Relaxed surfaces of Nb3Se8I4 (P2/m)

Miller indices refer to the conventional cell with roughly a = 7.0 Å, b = 18.8 Å, c = 7.4 Å, beta = 111.1°. A slab's termination, or an adsorbate's site, needn't be the most stable one. Unless it was free, the lattice is the bulk crystal's, which may come from another functional.

A (221) slab (40 I, 30 Nb and 80 Se atoms), relaxed in r2SCAN+rVV10 with the first 68 atoms held:
150
Lattice="19.9389 0 0 -4.3725 17.9722 0 0 0 30.7075" pbc="T T F"
Se -0.352 13.498 12.262
I 4.536 3.916 12.411
Se 15.132 3.011 12.483
I 3.403 13.158 12.708
I 9.643 9.052 12.907
Se 14.368 5.136 13.012
Se 15.939 13.116 13.029
Se 2.287 1.227 13.132
I 12.883 0.322 13.204
Nb 7.891 11.438 13.207
Nb -1.799 11.506 13.289
Se 8.155 3.724 13.368
Se 13.398 8.712 13.353
Se 17.667 5.291 13.63
I 2.706 9.79 13.782
Se 7.489 5.856 13.872
Se 12.795 10.876 13.929
I 5.94 1.058 14.1
Nb 13.014 3.166 14.066
Nb 0.959 12.177 14.095
I 8.033 14.284 14.062
Se 1.178 4.467 14.232
Se 6.484 9.487 14.29
I 11.267 5.553 14.379
Se 16.245 10.052 14.531
Se 0.575 6.631 14.808
Se 5.818 11.619 14.793
Nb 15.772 3.837 14.872
Nb 6.082 3.905 14.954
Se 11.685 14.116 15.029
I 1.09 15.021 14.958
Se 17.973 2.227 15.133
Se -0.395 10.207 15.15
I 4.33 6.291 15.254
I 10.569 2.185 15.453
Se 16.865 6.249 15.575
Se 10.922 16.241 15.558
I 9.437 11.427 15.75
Se -1.159 12.332 15.679
Nb -0.873 4.639 15.835
Nb 8.817 4.571 15.754
Se 14.325 1.845 15.899
Se 4.709 14.829 15.914
Se 14.221 16.396 16.176
I 3.632 2.922 16.328
Se 4.043 16.961 16.418
Se 13.722 4.009 16.475
Nb 1.885 5.31 16.642
I 8.959 7.417 16.608
I 2.494 12.163 16.646
Nb 9.568 14.271 16.612
Se 7.41 2.62 16.836
Se -2.269 15.572 16.779
I 7.821 16.658 16.926
Se 17.171 3.185 17.078
Se 6.744 4.752 17.34
Nb 12.326 14.942 17.419
Se -2.872 17.736 17.355
I 2.016 8.154 17.504
Nb 2.636 15.01 17.5
Se 12.612 7.249 17.575
Se 0.531 3.34 17.696
Se 14.527 13.332 17.679
I 0.883 17.396 17.801
I 7.123 13.29 17.999
Se -0.232 5.465 18.225
I 10.363 4.56 18.296
Se 10.878 12.95 18.445
Se 13.285 16.828 7.451
I 10.591 14.676 7.552
Se 16.874 0.965 8.007
Se 6.268 17.45 8.281
I 3.629 15.324 8.497
Se 0.212 1.107 8.622
Se 10.022 1.634 8.79
Nb 11.183 16.959 9.036
I 13.747 1.24 9.113
Se 3.67 0.189 9.17
Se 3.105 2.367 9.726
Se 14.187 9.918 9.934
Nb 13.913 17.604 9.856
Nb 4.238 17.681 9.893
I 6.807 1.957 9.96
Se -3.842 15.979 10.08
I 11.63 7.64 10.215
I 8.712 15.938 10.389
Se 13.43 12.042 10.485
Se 19.384 2.032 10.596
Nb 11.34 0.331 10.659
Nb 1.633 0.399 10.776
Se 7.179 10.582 10.829
Se 12.463 15.548 10.789
I 4.662 8.354 11.137
Se 16.742 12.159 11.09
Se 6.554 12.738 11.334
I 1.778 16.667 11.279
I 11.506 3.184 11.48
Nb 12.114 10.055 11.541
Se 11.871 17.692 11.48
Nb 4.401 1.057 11.557
I 10.286 12.315 11.619
Se 0.265 11.334 11.698
Se 5.543 16.331 11.696
Se 15.309 16.912 12.04
Se 9.295 0.492 12.289
Nb 14.849 10.716 12.331
Nb 5.162 10.799 12.446
Se 17.042 9.098 12.588
Se -1.322 17.068 12.633
Se 11.849 9.379 18.074
Se 13.423 17.35 18.12
Nb 5.365 15.649 18.262
Se 5.604 7.983 18.418
Nb 15.617 15.732 18.377
Se 15.156 9.536 18.667
Se 4.984 10.117 19.011
Se 10.262 15.114 19.009
I 0.241 14.133 19.088
I 3.393 5.292 19.228
Nb 10.498 7.419 19.151
Se -1.345 8.756 19.228
Nb -1.588 16.393 19.167
I 8.749 9.781 19.428
Se 3.973 13.71 19.373
I 10.237 0.122 19.571
Se 13.724 14.289 19.618
Nb 13.266 8.076 19.932
Se -1.936 10.9 19.918
Se 3.348 15.866 19.878
Nb 3.559 8.144 20.048
Se 15.454 6.443 20.112
Se -2.903 14.406 20.222
I 1.815 10.51 20.319
I 3.269 0.835 20.493
Se 14.369 10.469 20.627
I 8.092 6.519 20.748
Nb 6.289 8.767 20.814
Se -3.661 16.53 20.773
Nb 16.552 8.844 20.852
Se 11.794 6.109 20.981
Se 11.229 8.287 21.538
I 1.152 7.236 21.594
Nb -0.657 9.489 21.671
Se 4.877 6.842 21.917
Se 14.687 7.369 22.086
I 6.897 11.124 22.211
Se 4.259 8.997 22.426
Se 17.964 7.511 22.7
I -0.065 11.772 23.156
Se 17.181 9.62 23.257

A (210) slab (32 I, 24 Nb and 64 Se atoms), relaxed in r2SCAN+rVV10 with the first 52 atoms held:
120
Lattice="7.3824 0 0 2.5018 37.8582 0 0 0 31.0376" pbc="T T F"
I 5.051 5.358 12.616
I 2.332 24.249 12.828
I 6.298 25.395 12.803
Se 6.013 8.973 12.853
I 1.085 6.425 13.035
Nb 7.382 16.614 13.044
Se 5.356 21.73 13.112
Se 2.026 14.966 13.594
Nb 7.382 20.083 13.662
I 6.298 30.271 13.671
I 1.085 11.301 13.903
I 5.051 12.447 13.878
Se 8.751 27.724 13.853
Se 7.246 33.925 13.92
Se 4.12 8.747 14.121
I 2.332 31.339 14.09
Nb 7.382 22.988 14.179
Se 5.518 18.18 14.3
Nb 6.131 7.152 14.729
Se 1.543 18.116 14.66
Se 2.026 21.44 14.746
Se 7.518 14.816 14.929
Se 4.745 2.371 15.041
Nb 6.131 10.034 15.242
Se 5.356 33.605 15.225
Se 5.839 36.929 15.311
Se 9.246 36.865 15.67
Se 0.761 8.439 15.85
Nb 7.382 32.057 15.792
I 5.051 23.706 15.881
I 7.212 4.739 16.093
I 3.796 5.885 16.068
Se 7.518 21.12 16.051
Se 6.013 27.321 16.117
I 8.467 24.773 16.3
Nb 7.382 34.962 16.309
Se 2.854 2.22 16.377
Nb 4.881 0.573 16.926
I 3.796 10.761 16.935
Se 9.408 33.314 16.859
Se 6.25 8.214 17.118
I 5.051 30.796 17.142
Se 4.745 14.415 17.184
I 8.467 29.649 17.168
Nb 4.881 3.478 17.443
I 7.212 11.829 17.355
Se 4.12 27.095 17.386
Se 5.518 36.528 17.565
Se 8.925 36.464 17.924
Se 6.907 1.929 18.01
Nb 6.131 25.501 17.994
Se 7.518 33.164 18.194
I 3.874 32.309 7.328
Se 9.387 35.17 7.591
Se 7.142 3.454 8.572
Se 7.61 34.825 9.043
Se 5.607 0.24 9.114
Se 1.667 0.15 9.156
I 0.485 6.832 9.415
Nb 2.309 33.303 9.412
I 2.814 25.533 9.509
Se 8.442 28.426 9.587
Se 5.259 3.423 9.924
Nb 9.73 36.168 9.977
Se 4.406 34.483 10.342
Nb 7.311 1.745 10.517
I 7.459 31.833 10.461
I 1.639 12.653 10.603
I 3.494 30.824 10.633
Se 7.191 15.542 10.673
Se 6.55 28.237 10.88
Nb 7.259 4.641 10.959
Se 2.042 3.218 11.264
Se 4.05 37.669 11.438
Se 7.992 37.761 11.399
Nb 8.565 26.664 11.497
Se 7.251 21.895 11.785
Se 2.619 34.349 11.828
Se 5.315 15.25 12.008
Nb 8.59 29.526 11.962
Se 5.846 18.579 12.051
Se 1.865 18.516 12.409
Se 3.23 27.918 12.511
Nb 7.355 13.732 12.57
Se 0.366 2.846 12.843
Se 4.766 20.679 18.216
Se 2.862 14.078 18.5
Nb 6.148 28.366 18.464
Se 3.365 17.404 18.565
Se 6.78 17.277 18.812
Nb 4.89 12.528 19.05
Se 8.162 26.796 19.093
I 2.566 4.246 19.155
Se 5.011 1.629 19.316
I 3.84 24.216 19.316
Se 3.3 7.794 19.428
I 7.261 23.198 19.527
I 6.07 5.232 19.611
Nb 4.91 15.428 19.56
Se 2.939 20.569 19.658
Se 6.917 13.768 20.11
Nb 4.979 18.891 20.109
I 2.575 11.218 20.4
Se 6.259 26.607 20.371
I 4.424 29.443 20.406
I 6.075 10.13 20.481
Nb 5.016 21.767 20.614
Se 3.104 17.031 20.829
Se 1.727 7.497 21.108
Se 6.525 16.932 21.082
Se 7.077 20.237 21.079
Nb 3.881 5.983 21.25
Se 5.031 13.623 21.451
Nb 3.884 8.864 21.763
Se 5.825 7.253 22.449
Se 5.252 19.943 22.483
I 3.411 22.818 22.642
I 3.482 3.678 22.714
Se 3.866 7.044 23.635
I 3.495 10.522 23.935

A (122) slab (40 I, 30 Nb and 80 Se atoms), relaxed in r2SCAN+rVV10 with the first 79 atoms held:
150
Lattice="18.148 0 0 -5.0384 19.4017 0 0 0 31.3097" pbc="T T F"
Se 13.087 2.765 12.234
Se 14.139 9.151 12.17
Se 4.579 18.848 12.184
Nb 6.555 16.959 12.372
Se -0.776 15.313 12.573
Se 16.654 2.636 12.68
Se -1.775 9.011 12.655
I 12.151 6.379 12.839
I 5.997 11.522 12.885
Se 1.494 15.266 13.044
Se 1.775 8.891 13.069
Se 0.776 2.589 13.151
I -2.724 12.589 13.243
Nb 11.593 0.942 13.352
Se 5.061 15.137 13.49
Se -0.083 18.467 13.5
Se 8.53 18.455 13.54
Se 4.009 8.75 13.554
I 8.869 4.921 13.831
Nb 14.871 7.17 13.751
Se 7.331 14.924 13.914
I -0.558 6.014 14.099
Nb 0 13.375 14.143
Nb 11.593 3.776 14.173
I 12.151 11.137 14.216
Se 4.262 2.227 14.401
I 2.724 12.23 14.484
Nb 14.871 9.981 14.565
Se 6.532 2.014 14.825
Se 7.585 8.401 14.761
Se -1.975 18.097 14.776
Se 6.638 18.086 14.815
Nb 0 16.209 14.963
I 14.318 4.562 15.073
Se 9.818 8.26 15.246
Se 10.817 14.562 15.164
Se 10.099 1.885 15.271
I 5.596 5.629 15.43
I -0.558 10.772 15.476
Se 13.087 14.515 15.636
Se 12.37 1.838 15.742
Se 13.368 8.14 15.661
I 8.869 11.839 15.834
Nb 5.038 0.192 15.943
Se 15.602 8 16.145
Se -1.494 14.386 16.082
Se 1.975 17.705 16.131
Se 11.51 17.716 16.092
Nb 8.316 6.42 16.342
I 2.314 4.171 16.423
Se 0.776 14.174 16.505
I 11.036 5.264 16.69
Nb 11.593 12.624 16.734
Nb 5.038 3.026 16.764
I 5.596 10.386 16.808
Se 15.855 1.476 16.993
I 14.318 11.479 17.075
Nb 8.316 9.231 17.156
Se -0.022 1.264 17.416
Se 1.03 7.65 17.353
Se 0.083 17.336 17.407
Se 9.618 17.347 17.367
Nb 11.593 15.459 17.555
I 7.763 3.812 17.664
Se 3.264 7.51 17.837
Se 4.262 13.812 17.756
Se 3.545 1.135 17.862
I -0.959 4.879 18.022
I 11.036 10.021 18.068
Se 6.532 13.765 18.227
Se 5.815 1.088 18.334
Se 6.813 7.39 18.252
I 2.314 11.088 18.425
Nb 11.593 18.843 18.535
Se 9.047 7.25 18.737
Se 10.099 13.636 18.673
Se 13.569 16.955 18.722
Nb 1.761 5.669 18.933
Se 12.37 13.424 19.097
Se 12.335 16.585 7.588
Se -3.525 16.762 7.99
I 11.642 12.972 8.325
Se 17.974 0.426 8.41
I -2.464 13.443 9.149
Se -0.756 3.659 9.22
Nb 13.365 14.841 9.2
Se 2.564 9.9 9.581
Se 16.111 0.084 9.731
Se 1.505 3.402 9.665
Nb 13.098 17.631 9.937
I 0.785 7.006 10.049
Se 5.815 16.045 9.961
Se 4.804 9.714 10.071
I 4.02 13.265 10.48
Se 8.079 16.017 10.478
Nb -0.031 1.631 10.803
Se 6.474 19.214 10.914
I 5.734 6.578 10.96
Se 11.693 15.7 11.051
Se -3.11 19.163 11.072
I 15.479 5.71 11.182
Nb 3.282 7.933 11.184
I 8.98 12.79 11.328
Nb 0.02 4.497 11.56
I 0.608 11.93 11.579
Nb 6.563 14.151 11.575
Se 13.973 15.662 11.553
Se 10.817 2.983 11.819
Nb 3.296 10.731 11.965
Se 13.141 18.82 12.347
I 2.724 5.284 12.481
Se 4.979 16.973 18.618
I 13.918 3.446 19.011
I 4.475 4.499 19.309
Nb 5.02 11.885 19.334
Nb 16.623 2.28 19.359
Se 9.261 0.743 19.537
Nb 1.767 8.456 19.728
I 7.713 10.688 19.721
Se 12.636 6.889 19.836
Se 11.556 0.54 19.875
Se 3.1 16.615 19.913
I -0.678 9.814 19.964
Se 11.674 16.588 19.992
Nb 5.058 14.73 20.123
I 1.185 3.056 20.296
Se 15.113 0.392 20.432
I 10.636 4.144 20.522
Se 14.852 6.843 20.486
I 4.276 9.368 20.842
Se 17.375 0.351 20.934
Se 0.265 6.655 20.853
Nb 5.082 18.104 21.049
Se 3.525 12.947 21.238
Se 7.07 16.223 21.227
Se 2.509 6.487 21.319
Nb 13.308 4.943 21.493
Se 5.786 12.688 21.684
Nb 10.105 1.509 21.859
I 16.002 3.752 21.924
I 10.939 9.289 22.143
Nb 13.141 7.724 22.239
I 7.716 2.888 22.281
Se 5.198 15.877 22.538
I 12.625 2.416 22.95
Se 3.595 19.033 22.976
I 14.927 9.468 23.244
Se 11.713 5.897 23.362
Se 5.864 19.021 23.443
Se 13.969 5.867 23.879
